Relaxed point defects in MgHg3S4 (P-43m)

Each is one defect in a periodic cell, named by the atoms that it adds and removes. Nearby atoms may have rearranged, and its site needn't be the most stable one. Unless it was free, the lattice is the bulk crystal's, which may come from another functional.

One interstitial C atom (CHg18Mg6S24), loosely relaxed in r2SCAN+rVV10:
49
Lattice="-5.8302 -5.8302 5.8302 -5.8302 5.8302 5.8302 -5.8302 0 -11.6603" pbc="T T T"
S -7.132 1.314 -7.628
Hg -8.851 -3.042 -5.964
Mg -5.789 0.008 -5.999
Hg -8.824 1.746 -6.022
S -9.591 4.454 -5.714
Mg -11.644 -5.652 -5.561
S -7.258 -1.408 -4.625
S -4.492 1.345 -4.379
S -10.387 -4.074 -4.264
S -10.438 1.27 -4.307
Hg -5.803 -2.679 -2.961
Hg -11.8 -2.392 -2.987
Hg -8.604 -0.078 -2.975
Hg -2.793 -0.068 -2.956
Hg -11.85 2.991 -2.728
S -13.32 1.249 -1.598
S -10.205 4.51 -1.613
S -7.265 -4.184 -1.388
S -10.209 -1.273 -1.395
S -4.371 -1.346 -1.394
S -7.307 1.471 -1.44
Mg -5.874 0.048 -0.053
Mg -11.711 0.146 -0.128
Hg -8.911 3.02 -0.064
Hg -8.938 -2.892 0.125
S -12.716 -1.968 0.919
C -14.153 -1.052 1.141
S -4.531 1.526 1.328
S -7.248 4.408 1.277
S -7.276 -1.377 1.358
S -10.362 1.475 1.389
Hg -3.059 -0.087 2.542
Hg -8.647 0.191 2.802
Hg -14.182 0.331 2.755
Hg -5.806 -2.836 2.878
Hg -5.494 3.386 3.069
Hg -11.479 -2.913 3.168
S -7.063 1.628 4.221
S -7.148 -4.446 4.399
S -4.423 -1.308 4.359
S -10.144 -1.236 4.387
Mg -5.964 0.026 5.73
Hg -8.767 2.718 5.732
Hg -8.67 -2.971 5.803
Mg -11.725 0.081 5.75
S -7.253 4.325 7.114
S -7.511 -1.177 7.159
S -10.316 1.443 7.201
Hg -9.493 -0.48 8.876

One interstitial C atom (CHg18Mg6S24, charge -2), loosely relaxed in r2SCAN+rVV10:
49
Lattice="-5.8302 -5.8302 5.8302 -5.8302 5.8302 5.8302 -5.8302 0 -11.6603" pbc="T T T"
S -7.287 1.413 -7.389
S -10.16 -1.527 -6.915
Hg -8.82 2.79 -5.995
Mg -5.803 0.242 -5.846
Hg -7.809 -3.516 -4.474
S -10.412 -4.444 -4.391
S -10.58 1.669 -4.446
S -7.054 -0.985 -4.265
Hg -2.836 0.396 -3.389
Hg -8.922 0.206 -3.295
Hg -11.764 -2.79 -3.007
Hg -12.09 2.894 -2.638
C -7.318 -3.788 -2.291
Hg -5.643 -2.532 -2.049
S -10.54 -1.014 -1.587
S -7.235 1.44 -1.477
S -3.957 -0.984 -1.352
Hg -8.823 -2.768 -1.151
S -10.462 4.257 -1.188
S -13.424 1.46 -1.129
Mg -0.124 0.015 0.007
Mg -5.734 0.141 -0.03
Mg -11.822 0.075 0.123
Hg -8.744 2.704 0.069
S -10.115 -4.002 1.059
S -7.162 -1.492 1.124
S -13.234 -1.54 1.313
S -7.226 4.407 1.36
S -1.516 -1.383 1.474
S -10.37 1.471 1.527
S -4.405 1.497 1.505
Hg -8.818 -0.225 2.503
Hg -15.133 -0.471 2.764
Hg -11.651 -2.886 2.851
Hg -5.796 -2.445 2.978
Hg -3.179 -0.139 3.046
Hg -5.995 2.926 2.987
S -12.957 0.376 4.047
S -7.109 -4.375 4.251
S -7.355 1.258 4.284
S -10.054 -1.55 4.369
S -4.543 4.432 4.439
Hg -8.6 -3.096 5.794
Mg -11.455 -0.164 5.834
Mg -5.892 0.017 5.804
Hg -8.618 2.824 5.804
S -7.408 -1.275 7.236
S -10.355 1.548 7.189
Hg -8.962 0.105 8.772

One interstitial C atom (CHg18Mg6S24, charge -1, atomic moments summing to 0.5 μB), loosely relaxed in r2SCAN+rVV10:
49
Lattice="-5.8302 -5.8302 5.8302 -5.8302 5.8302 5.8302 -5.8302 0 -11.6603" pbc="T T T"
S -7.181 1.304 -7.61
Hg -8.934 1.929 -6.1
Hg -8.844 -3.071 -5.955
Mg -5.807 0.042 -5.977
Mg -11.567 -5.725 -5.657
S -7.262 -1.399 -4.624
S -4.468 1.326 -4.353
S -10.384 -4.126 -4.282
S -10.476 1.301 -4.341
Hg -5.798 -2.669 -2.965
Hg -11.792 -2.472 -2.99
Hg -2.743 -0.089 -2.985
Hg -8.639 -0.024 -3.035
Hg -11.764 3.087 -2.753
S -13.221 1.352 -1.625
S -10.169 4.57 -1.564
S -7.239 -4.177 -1.352
S -10.202 -1.263 -1.449
S -4.355 -1.349 -1.389
S -7.332 1.449 -1.428
S -15.246 -1.221 -0.071
Mg -5.881 0.033 -0.057
Mg -11.752 0.097 -0.131
Hg -8.924 3.013 -0.023
Hg -8.995 -2.897 0.089
S -12.643 -1.994 0.909
C -14.055 -0.989 1.124
S -7.308 -1.389 1.341
S -7.216 4.337 1.296
S -10.395 1.447 1.384
S -4.603 1.505 1.377
Hg -3.063 -0.091 2.518
Hg -8.716 0.135 2.824
Hg -14.105 0.306 2.775
Hg -5.844 -2.805 2.891
Hg -11.598 -2.878 3.123
Hg -5.454 3.443 3.29
S -7.125 1.551 4.228
S -7.155 -4.448 4.41
S -10.182 -1.297 4.415
S -4.426 -1.315 4.375
Mg -5.998 -0.008 5.745
Hg -8.766 2.692 5.749
Hg -8.744 -3.05 5.84
Mg -11.737 0.045 5.781
S -7.243 4.342 7.086
S -7.528 -1.243 7.173
S -10.339 1.432 7.235
Hg -9.409 -0.412 8.901

One interstitial C atom (CHg18Mg6S24, charge +1, atomic moments summing to 0.5 μB), loosely relaxed in r2SCAN+rVV10:
49
Lattice="-5.8302 -5.8302 5.8302 -5.8302 5.8302 5.8302 -5.8302 0 -11.6603" pbc="T T T"
S -7.136 1.306 -7.576
Mg -5.757 0.034 -5.952
Hg -8.836 1.752 -5.973
Hg -8.833 -2.963 -5.799
Mg -11.626 -5.613 -5.599
S -7.233 -1.324 -4.549
S -4.462 1.383 -4.37
S -10.428 1.313 -4.261
S -10.422 -4.061 -4.234
Hg -5.863 -2.767 -2.989
Hg -11.775 -2.39 -2.902
Hg -8.56 -0.007 -2.876
Hg -11.632 3.25 -2.904
Hg -2.924 0.037 -2.816
Hg -14.736 0.104 -2.563
S -10.083 4.609 -1.531
S -4.417 -1.431 -1.392
S -10.12 -1.301 -1.39
S -7.236 1.548 -1.402
S -12.987 1.616 -1.416
S -15.43 -1.176 -0.368
Mg -5.859 0.016 -0.081
Mg -11.577 0.145 -0.097
Hg -8.911 2.988 -0.061
Hg -8.84 -3.033 0.006
S -12.789 -1.906 0.673
C -14.244 -0.973 0.874
S -7.301 -1.39 1.307
S -4.402 1.392 1.326
S -10.263 1.463 1.449
S -7.299 4.485 1.394
Hg -6.183 2.625 2.513
Hg -14.248 0.232 2.628
Hg -5.88 -2.78 2.847
Hg -2.979 -0.207 2.751
Hg -11.731 -2.777 2.868
Hg -8.772 -0.043 2.873
S -7.149 -4.41 4.404
S -10.274 -1.399 4.396
S -4.473 -1.357 4.425
S -7.248 1.416 4.392
S -13.052 1.467 4.374
Hg -8.68 -2.928 5.756
Mg -11.669 0.014 5.813
Hg -8.87 2.752 5.827
Mg -5.956 -0.045 5.872
S -7.264 4.37 7.049
S -7.562 -1.231 7.273
S -10.311 1.362 7.352

One interstitial C atom (CHg18Mg6S24, charge +3, atomic moments summing to 0.5 μB), loosely relaxed in r2SCAN+rVV10:
49
Lattice="-5.8302 -5.8302 5.8302 -5.8302 5.8302 5.8302 -5.8302 0 -11.6603" pbc="T T T"
S -7.254 1.321 -7.275
Hg -8.823 2.849 -5.96
Hg -8.88 -2.235 -5.816
Mg -5.881 -0.047 -5.795
S -9.763 -4.682 -4.657
S -4.394 1.375 -4.505
S -13.035 -1.391 -4.447
S -10.149 1.264 -4.404
S -7.183 -1.448 -4.301
Hg -11.49 3.088 -3.559
Hg -2.929 -0.085 -2.874
Hg -8.61 -0.004 -2.764
Hg -11.98 -2.679 -2.657
Hg -5.45 2.599 -2.671
S -4.555 -1.439 -1.522
S -10.169 -1.503 -1.442
S -7.244 1.496 -1.351
S -10.539 4.167 -1.4
S -13.426 1.172 -0.922
Mg -11.454 -0.064 -0.015
Mg -5.849 -0.027 -0.024
Hg -8.656 -2.878 0.108
Hg -8.781 2.985 0.075
C -14.159 0.444 0.471
S -13.46 -0.976 1.185
S -1.487 -1.258 1.334
S -4.407 1.426 1.294
S -7.164 -1.428 1.45
S -10.106 1.3 1.408
S -7.257 4.47 1.377
Hg -5.891 -3.223 2.744
Hg -5.896 2.83 2.744
Hg -11.587 2.674 2.811
Hg -3.073 0.044 2.9
Hg -8.567 -0.031 2.993
Hg -14.773 -0.046 3.595
S -4.631 -1.431 4.243
S -4.503 4.326 4.319
S -7.289 -4.426 4.406
S -10.235 -1.372 4.371
S -13.053 1.426 4.446
S -7.22 1.498 4.444
Hg -8.782 3.054 5.688
Hg -8.717 -2.857 5.806
Mg -11.629 -0.005 5.824
Mg -5.839 0.037 5.78
S -10.122 1.403 7.123
Hg -8.832 -0.063 8.711
Mg -11.624 0.009 11.539

One interstitial F atom (FHg18Mg6S24, atomic moments summing to 0.7 μB), loosely relaxed in r2SCAN+rVV10:
49
Lattice="-5.8302 -5.8302 5.8302 -5.8302 5.8302 5.8302 -5.8302 0 -11.6603" pbc="T T T"
S -7.297 1.397 -7.308
Hg -8.618 -2.816 -5.901
Mg -5.82 0.062 -5.913
Hg -8.768 2.882 -5.838
F -11.262 -4.267 -5.393
S -13.07 -1.439 -4.409
S -7.133 -1.311 -4.415
S -10.249 1.37 -4.43
S -9.634 -3.914 -3.804
Hg -3.152 -0.113 -3.167
Hg -11.681 2.866 -2.97
Hg -5.898 -2.914 -2.863
Hg -8.734 -0.04 -2.925
Hg -11.712 -2.807 -2.772
S -4.428 -1.421 -1.4
S -13.099 1.389 -1.432
S -7.219 1.403 -1.435
S -10.291 4.341 -1.394
S -10.233 -1.287 -1.306
Mg -0.24 -0.028 -0.226
Hg -8.651 -2.818 -0.009
Mg -5.811 0.021 -0.003
Hg -8.749 2.816 -0.003
Mg -11.696 0.068 0.065
S -10.291 -4.313 1.281
S -13.067 -1.456 1.395
S -4.412 1.44 1.392
S -7.257 4.361 1.39
S -7.177 -1.372 1.452
S -10.277 1.436 1.476
Hg -2.975 -0.05 2.847
Hg -11.61 -2.91 2.948
Hg -8.774 -0.041 2.911
Hg -5.847 2.876 2.922
Hg -5.865 -2.991 2.991
Hg -14.498 -0.208 3.032
S -7.494 -4.501 4.159
S -4.423 -1.446 4.417
S -7.243 1.37 4.425
S -4.453 4.405 4.432
S -10.232 -1.422 4.463
S -13.038 1.386 4.502
Hg -8.638 -2.984 5.797
Mg -5.833 -0.04 5.832
Hg -8.758 2.87 5.809
Mg -11.637 -0.031 5.885
S -7.249 4.401 7.214
S -10.249 1.412 7.265
Hg -8.787 -0.05 8.732

One interstitial F atom (FHg36Mg12S48, charge -1), relaxed in r2SCAN+rVV10:
97
Lattice="5.8302 11.6603 5.8302 5.8302 5.8302 -11.6603 -5.8302 11.6603 -5.8302" pbc="T T T"
S 1.348 18.907 -16.08
Hg 2.902 11.701 -14.566
Hg 2.917 23.317 -14.567
Hg -0.001 14.616 -14.543
S 4.408 13.05 -13.018
S 1.38 16.131 -13.049
S 4.431 18.901 -13.008
S 4.397 24.743 -13.038
Mg -0.009 11.663 -11.651
Hg 2.903 14.619 -11.683
Mg -0.04 17.546 -11.66
Hg 2.916 20.407 -11.684
Hg 2.924 8.779 -11.631
Mg 5.795 11.651 -11.588
Mg 5.833 17.49 -11.636
Mg 5.786 23.311 -11.638
S 1.422 13.077 -10.274
S -1.438 16.13 -10.26
S 4.355 10.293 -10.165
S 7.229 13.079 -10.227
S 4.415 16.09 -10.234
S 1.398 18.917 -10.247
S 7.235 18.916 -10.242
S 4.376 21.922 -10.222
S 7.174 24.719 -10.225
Hg 5.831 8.746 -8.753
Hg 0.024 14.626 -8.811
Hg 2.905 5.888 -8.718
Hg 5.826 14.598 -8.732
Hg 2.903 17.519 -8.746
Hg 8.741 17.522 -8.734
Hg 5.822 20.434 -8.746
Hg 2.892 23.358 -8.716
Hg 0.01 8.849 -8.635
Hg 2.799 11.667 -8.634
S -1.444 13.118 -7.411
S 4.366 7.32 -7.197
S 7.231 10.263 -7.23
S 4.441 13.071 -7.24
S 1.413 16.097 -7.24
S 7.233 16.113 -7.221
S 4.432 18.903 -7.24
S 10.238 18.918 -7.219
S 1.399 21.912 -7.22
S 7.233 21.918 -7.234
S 4.409 24.744 -7.215
S 1.236 10.422 -7.067
Hg 2.897 2.932 -5.806
Mg -0.012 5.833 -5.813
Hg 2.805 8.853 -5.838
Mg 5.824 11.664 -5.812
Hg -2.872 14.546 -5.833
Hg 2.979 14.633 -5.846
Hg 8.722 14.595 -5.808
Mg -0.001 17.502 -5.82
Mg 5.859 17.548 -5.798
Mg 11.633 17.488 -5.815
Hg 2.921 20.398 -5.829
Mg -0.274 11.93 -5.549
F -1.362 13.023 -4.465
S 1.419 7.224 -4.416
S -1.467 10.078 -4.36
S 4.425 10.248 -4.408
S 1.584 13.128 -4.379
S 7.213 13.086 -4.401
S -1.412 16.14 -4.409
S 4.45 16.138 -4.405
S 10.214 16.099 -4.391
S 1.398 18.917 -4.413
S 7.217 18.979 -4.364
S 4.416 21.901 -4.427
Hg 2.871 23.314 -2.959
Hg 0.002 2.957 -2.877
Hg 2.89 5.826 -2.869
Hg 0.02 8.688 -2.871
Hg 5.82 8.748 -2.905
Hg -2.887 11.678 -2.94
Hg 2.96 11.663 -2.864
Hg -0.001 14.547 -2.947
Hg 5.804 14.602 -2.891
Hg 2.886 17.491 -2.904
Hg -0.017 20.402 -2.888
S 1.385 4.441 -1.351
S 4.418 7.248 -1.392
S 1.413 10.249 -1.394
S 4.435 13.096 -1.356
S 1.375 16.105 -1.398
S 7.234 16.099 -1.4
S 4.42 18.884 -1.416
S 1.395 21.911 -1.401
Hg 2.904 8.741 0.02
Mg 5.818 11.652 0.024
Hg 2.888 14.618 -0.005
Hg 2.874 20.346 -0.011
S 4.405 10.251 1.435
S 7.189 13.096 1.409
S 4.403 16.097 1.43

One interstitial F atom (FHg36Mg12S48, charge +1), relaxed in r2SCAN+rVV10:
97
Lattice="5.8302 11.6603 5.8302 5.8302 5.8302 -11.6603 -5.8302 11.6603 -5.8302" pbc="T T T"
S 1.811 19.279 -15.667
Hg 2.925 11.66 -14.564
Hg 3.013 17.161 -14.459
S 4.345 18.928 -13.14
S 1.356 16.003 -13.031
Mg -0.015 17.485 -11.655
Mg 5.762 17.523 -11.718
Mg 5.821 23.303 -11.665
Mg 5.835 11.608 -11.648
Hg 2.943 14.528 -11.618
Hg 2.932 20.393 -11.59
F 6.45 7.159 -10.994
S 1.403 13.04 -10.256
S 7.204 13.078 -10.276
S 4.403 16.101 -10.274
S 1.383 18.9 -10.263
S 7.155 18.943 -10.324
S 7.237 24.7 -10.251
S 4.43 10.183 -10.249
S -1.415 16.071 -10.243
S 4.421 21.921 -10.229
Hg 8.571 17.429 -8.904
Hg 2.904 11.635 -8.77
Hg 0.021 14.563 -8.765
Hg 5.782 14.577 -8.761
Hg 2.89 17.496 -8.757
Hg 2.865 23.318 -8.762
Hg 5.795 26.158 -8.759
Hg -0.023 8.752 -8.728
Hg 5.835 20.425 -8.713
Hg 5.714 9.019 -8.414
S 10.101 18.847 -7.377
S -1.414 13.05 -7.251
S 4.399 13.055 -7.261
S 1.394 16.08 -7.253
S 7.211 16.06 -7.259
S 4.417 18.881 -7.262
S 1.389 21.89 -7.255
S 4.408 7.222 -7.249
S 1.408 10.241 -7.239
S 7.261 21.906 -7.224
S 4.397 24.692 -7.232
S 7.326 10.393 -7.119
Mg 11.405 17.308 -6.075
Hg 2.904 14.575 -5.866
Hg -2.597 14.826 -5.939
Mg 0.05 17.554 -5.852
Hg 2.955 20.432 -5.877
Hg 2.926 2.926 -5.848
Hg 2.888 8.728 -5.808
Mg -0.001 11.653 -5.836
Mg 5.803 11.728 -5.771
Hg 8.707 14.562 -5.838
Mg 5.805 17.465 -5.847
Hg 8.746 20.347 -5.84
Mg 5.825 23.297 -5.837
S -1.386 10.182 -4.464
S 1.396 7.215 -4.416
S 4.401 10.249 -4.432
S 1.391 13.075 -4.446
S 7.208 13.125 -4.381
S 4.392 16.069 -4.44
S 10.226 16.058 -4.398
S 7.187 18.902 -4.444
S 1.436 18.951 -4.445
S 4.418 21.916 -4.411
S -1.296 16.211 -4.337
Hg 2.886 17.492 -2.958
Hg 8.692 17.525 -2.96
Hg 2.88 23.351 -2.966
Hg 2.878 5.799 -2.915
Hg 0.036 8.717 -2.882
Hg 5.792 8.742 -2.919
Hg 2.9 11.677 -2.939
Hg 0.066 14.563 -2.891
Hg 5.78 14.629 -2.872
Hg -0.006 20.408 -2.945
S 1.406 4.347 -1.386
S -1.391 7.213 -1.39
S 4.39 7.222 -1.422
S 1.381 10.281 -1.42
S 4.399 13.063 -1.412
S 1.426 16.091 -1.403
S 7.249 16.1 -1.406
S -1.388 18.935 -1.389
S 4.418 18.863 -1.427
S 1.43 21.9 -1.424
Hg 2.887 8.744 -0.04
Mg 5.807 11.637 -0.019
Hg 2.939 14.593 0.014
Mg 5.815 17.471 0.004
Hg 2.895 20.332 -0.03
S 4.39 10.234 1.391
S 7.216 13.071 1.367
S 4.431 16.072 1.437
Hg 2.905 5.951 2.899
Hg 5.815 14.511 2.928

One interstitial O atom (Hg18Mg6OS24, charge -2), relaxed in r2SCAN+rVV10:
49
Lattice="-5.8302 -5.8302 5.8302 -5.8302 5.8302 5.8302 -5.8302 0 -11.6603" pbc="T T T"
Hg -8.733 -0.118 -8.723
S -7.233 1.393 -7.34
S -10.184 -1.512 -7.18
Mg -5.804 0.043 -5.902
Hg -8.748 2.789 -5.857
Mg -11.641 -0.072 -5.844
Hg -8.651 -3.065 -5.678
S -4.36 1.388 -4.475
S -10.526 -4.409 -4.434
S -7.263 -1.187 -4.441
S -10.286 1.363 -4.441
Hg -2.983 -0.128 -2.974
Hg -11.612 3.001 -2.982
Hg -5.845 2.758 -2.946
Hg -11.584 -2.782 -2.848
Hg -8.823 -0.044 -2.833
S -13.052 1.447 -1.646
S -4.52 -1.501 -1.508
S -10.178 4.516 -1.53
S -7.226 1.36 -1.361
S -10.421 -1.228 -1.251
S -7.274 -4.396 -1.192
Hg -8.816 -2.768 -0.06
Mg -0.076 -0.017 -0.075
Hg -8.757 2.99 -0.099
Mg -5.802 -0.059 -0.005
Mg -11.994 0.325 0.316
S -13.072 -1.646 1.395
S -7.192 -1.43 1.442
S -4.386 1.345 1.402
O -13.15 1.417 1.43
S -10.047 1.449 1.402
S -7.186 4.363 1.42
Hg -14.47 0.154 2.768
Hg -11.875 2.785 2.77
Hg -5.783 -2.931 2.935
Hg -8.737 -0.029 2.921
Hg -5.797 2.845 2.916
S -7.3 -4.473 4.309
S -10.278 -1.45 4.388
S -7.208 1.369 4.439
S -4.41 4.397 4.411
Hg -8.826 2.884 5.732
Hg -8.75 -2.973 5.771
Mg -11.656 -0.031 5.846
S -7.301 4.38 7.13
S -7.271 -1.461 7.173
S -10.252 1.383 7.222
Hg -8.731 -0.034 8.7

One interstitial O atom (Hg18Mg6OS24, charge +2), loosely relaxed in r2SCAN+rVV10:
49
Lattice="-5.8302 -5.8302 5.8302 -5.8302 5.8302 5.8302 -5.8302 0 -11.6603" pbc="T T T"
S -7.325 1.3 -7.259
Mg -5.71 0.148 -5.844
Hg -8.924 2.695 -5.762
Hg -8.733 -1.723 -5.74
O -10.236 -4.672 -5.468
S -6.985 -1.137 -4.212
S -10.393 1.296 -4.234
Hg -11.542 3.162 -3.031
Hg -2.923 -0.094 -2.827
Hg -5.729 2.707 -2.799
Hg -8.727 0.084 -2.702
Hg -12.062 -2.668 -2.584
S -10.213 4.52 -1.451
S -7.269 -4.388 -1.352
S -10.239 -1.467 -1.388
S -4.488 -1.448 -1.393
S -7.276 1.474 -1.253
S -13.369 1.283 -1.149
Mg -11.708 -0.125 0.044
Mg -5.866 -0.039 0.022
Hg -8.703 -2.839 0.145
Hg -8.833 3.009 0.09
S -14.589 1.514 0.622
S -4.483 1.471 1.317
S -13.014 -1.737 1.35
S -1.439 -1.377 1.375
S -10.299 1.369 1.352
S -7.257 4.445 1.435
S -10.126 -4.419 1.454
S -7.163 -1.439 1.518
Hg -3.021 0.051 2.708
Hg -8.801 -0.054 2.848
Hg -11.615 2.784 2.934
Hg -5.992 2.768 2.858
Hg -5.893 -3.134 3.012
Hg -14.027 -0.354 3.074
S -4.595 -1.258 4.314
S -10.337 -1.356 4.398
S -7.39 1.389 4.422
S -4.523 4.172 4.424
S -7.351 -4.449 4.518
Mg -5.808 5.779 5.724
Hg -8.827 -2.812 5.777
Mg -5.97 0.069 5.846
Hg -8.807 2.918 5.829
Mg -11.661 0.041 5.895
S -7.298 -1.404 7.261
S -10.219 1.406 7.311
Hg -8.957 -0.181 8.812

One interstitial O atom (Hg18Mg6OS24, charge +4), loosely relaxed in r2SCAN+rVV10:
49
Lattice="-5.8302 -5.8302 5.8302 -5.8302 5.8302 5.8302 -5.8302 0 -11.6603" pbc="T T T"
S -7.268 -1.169 -10.069
S -7.418 1.435 -7.353
Mg -5.959 0.076 -6
Hg -8.727 -2.773 -5.88
Hg -8.707 2.97 -5.843
S -10.241 -4.352 -4.535
S -10.325 1.506 -4.511
S -7.416 -1.155 -4.436
Hg -2.763 0.327 -3.438
Hg -11.851 -3.088 -3.118
Hg -6.013 2.769 -3.066
Hg -11.69 2.924 -2.949
Hg -9.153 0.088 -2.824
Hg -14.407 -0.316 -2.624
S -7.291 1.243 -1.559
S -10.551 -1.469 -1.506
S -13.174 1.497 -1.463
S -4.696 -1.895 -1.28
S -10.29 4.359 -1.324
S -5.883 -3.329 -0.349
Hg -8.561 2.851 -0.174
Mg -11.79 0.068 -0.062
Mg -5.937 -0.06 -0.033
Hg -9.098 -2.229 0.31
S -10.315 -4.336 1.166
S -10.149 1.321 1.28
S -4.517 1.354 1.312
S -7.25 4.39 1.32
S -13.126 -1.326 1.439
S -7.345 -1.197 1.614
Hg -11.621 3.048 1.94
Hg -15.035 -0.299 2.662
Hg -5.801 2.885 2.803
Hg -3.262 0.017 3.017
Hg -6.157 -2.875 3.102
Hg -9.076 0.083 3.213
S -10.287 -1.734 4.305
S -7.289 1.413 4.319
S -7.427 -4.594 4.379
S -4.556 4.384 4.405
S -4.6 -1.465 4.466
O -11.908 1.311 4.522
Mg -11.549 -0.288 5.683
Mg -5.87 -5.787 5.803
Mg -5.916 0.05 5.822
Hg -8.751 -3.012 5.882
Hg -8.077 3.058 5.86
S -10.483 1.696 6.978
S -7.36 -1.372 7.174

One interstitial O atom (Hg18Mg6OS24, charge -1, atomic moments summing to 0.8 μB), loosely relaxed in r2SCAN+rVV10:
49
Lattice="-5.8302 -5.8302 5.8302 -5.8302 5.8302 5.8302 -5.8302 0 -11.6603" pbc="T T T"
S -7.249 1.399 -7.324
S -10.173 -1.514 -7.173
Mg -5.84 0.044 -5.867
Mg -11.634 -0.076 -5.819
Hg -8.765 2.799 -5.843
Hg -8.631 -3.037 -5.745
S -4.393 1.403 -4.452
S -10.407 -4.411 -4.423
S -7.295 -1.202 -4.404
S -10.304 1.387 -4.413
Hg -2.967 -0.095 -2.97
Hg -11.641 3.026 -2.966
Hg -5.854 2.806 -2.92
Hg -11.597 -2.811 -2.84
Hg -8.841 -0.007 -2.817
S -13.096 1.415 -1.651
S -4.519 -1.512 -1.523
S -10.237 4.498 -1.475
S -7.249 1.387 -1.354
S -7.293 -4.396 -1.303
S -10.409 -1.256 -1.256
Hg -8.795 2.989 -0.076
Hg -8.821 -2.807 -0.041
Mg -5.835 -0.073 -0.024
Mg -11.928 0.295 0.243
O -13.012 1.56 1.328
S -13.094 -1.584 1.4
S -7.191 -1.469 1.436
S -4.423 1.328 1.396
S -10.04 1.391 1.441
S -7.209 4.38 1.405
Hg -14.46 0.11 2.758
Hg -11.781 2.811 2.759
Hg -2.92 -0.09 2.92
Hg -5.815 2.865 2.897
Hg -5.771 -2.958 2.951
Hg -8.684 -0.083 2.965
S -7.289 -4.474 4.344
S -10.275 -1.453 4.408
S -7.184 1.361 4.441
S -4.418 4.388 4.408
Hg -8.801 2.868 5.73
Hg -8.769 -2.992 5.799
Mg -11.683 -0.02 5.812
Mg -5.871 5.817 5.772
S -7.307 4.398 7.13
S -7.26 -1.484 7.186
S -10.267 1.383 7.194
Hg -8.775 -0.071 8.664

One interstitial O atom (Hg18Mg6OS24, charge +1, atomic moments summing to 0.7 μB), loosely relaxed in r2SCAN+rVV10:
49
Lattice="-5.8302 -5.8302 5.8302 -5.8302 5.8302 5.8302 -5.8302 0 -11.6603" pbc="T T T"
S -7.229 1.376 -7.308
S -10.239 4.377 -7.197
Hg -8.382 -2.558 -6.172
Mg -5.783 0.037 -5.858
Mg -11.663 -0.029 -5.809
Hg -8.751 2.812 -5.822
O -10.987 -4.542 -4.934
S -7.121 -1.375 -4.373
S -10.235 1.34 -4.401
S -4.458 1.474 -4.444
S -9.896 -3.938 -4.04
Hg -3.038 -0.078 -3.064
Hg -8.696 -0.006 -2.905
Hg -11.628 2.842 -2.926
Hg -11.916 -2.475 -2.532
S -4.402 -1.401 -1.376
S -13.089 1.332 -1.409
S -7.213 1.416 -1.415
S -10.259 4.398 -1.438
S -10.142 -1.323 -1.254
Mg -5.822 0.01 0.008
Hg -8.742 2.888 -0.027
Hg -8.62 -2.96 0.111
Mg -11.647 0.046 0.1
S -13.062 -1.473 1.384
S -4.445 1.448 1.411
S -7.244 4.384 1.398
S -7.18 -1.397 1.451
S -10.223 1.449 1.457
Hg -2.92 0.015 2.781
Hg -14.496 -0.125 2.922
Hg -8.733 -0.023 2.903
Hg -5.858 2.918 2.94
Hg -5.836 -2.972 2.969
Hg -11.613 -2.868 2.99
Hg -11.602 2.871 3.025
S -7.341 -4.504 4.291
S -4.427 -1.39 4.389
S -7.218 1.375 4.428
S -10.198 -1.397 4.458
S -13.056 1.379 4.452
Mg -6.004 5.711 5.718
Hg -8.704 -3.018 5.781
Hg -8.764 2.832 5.79
Mg -11.654 -0.031 5.852
S -7.28 -1.434 7.228
S -10.274 1.408 7.245
S -7.263 4.317 7.258
Hg -8.847 -0.03 8.719

One interstitial O atom (Hg18Mg6OS24, charge +3, atomic moments summing to 0.7 μB), loosely relaxed in r2SCAN+rVV10:
49
Lattice="-5.8302 -5.8302 5.8302 -5.8302 5.8302 5.8302 -5.8302 0 -11.6603" pbc="T T T"
S -7.31 1.491 -7.363
S -10.277 4.407 -7.159
Hg -9.032 -2.968 -6.1
Mg -5.88 0.114 -6.026
Hg -8.827 2.773 -5.829
S -7.503 -1.21 -4.739
S -10.349 -4.402 -4.491
S -4.547 1.304 -4.359
S -10.29 1.396 -4.34
Hg -2.602 0.211 -3.235
Hg -11.83 -2.882 -3.092
Hg -5.931 2.949 -2.877
Hg -11.699 2.957 -2.912
Hg -8.768 0.01 -2.84
Hg -14.487 -0.138 -2.75
S -10.336 -1.464 -1.54
S -6.446 -2.761 -1.434
S -7.186 1.32 -1.434
S -13.085 1.469 -1.385
S -10.207 4.44 -1.402
S -4.689 -1.792 -1.225
Mg -11.678 -0.028 -0.103
Hg -8.713 2.804 -0.116
Mg -0.117 -0.013 -0.047
Mg -5.926 -0.028 0.128
Hg -9.299 -2.605 0.377
S -7.235 4.412 1.223
S -13.058 -1.454 1.33
S -1.472 -1.406 1.42
S -10.142 1.234 1.369
S -7.423 -1.402 1.487
S -4.515 1.384 1.457
Hg -11.742 2.952 1.522
Hg -14.898 -0.336 2.496
Hg -5.774 3.088 2.846
Hg -5.978 -2.923 2.938
Hg -2.955 -0.024 2.912
Hg -8.621 -0.011 3.281
S -4.591 -1.333 4.333
S -10.326 -1.414 4.402
S -7.198 1.603 4.441
S -7.413 -4.421 4.463
O -12.21 1.582 4.699
Mg -11.57 0.095 5.808
Mg -5.872 0.083 5.834
Hg -8.928 -2.929 5.897
Hg -8.66 2.579 6.229
S -7.355 -1.352 7.133
S -10.323 1.302 7.496
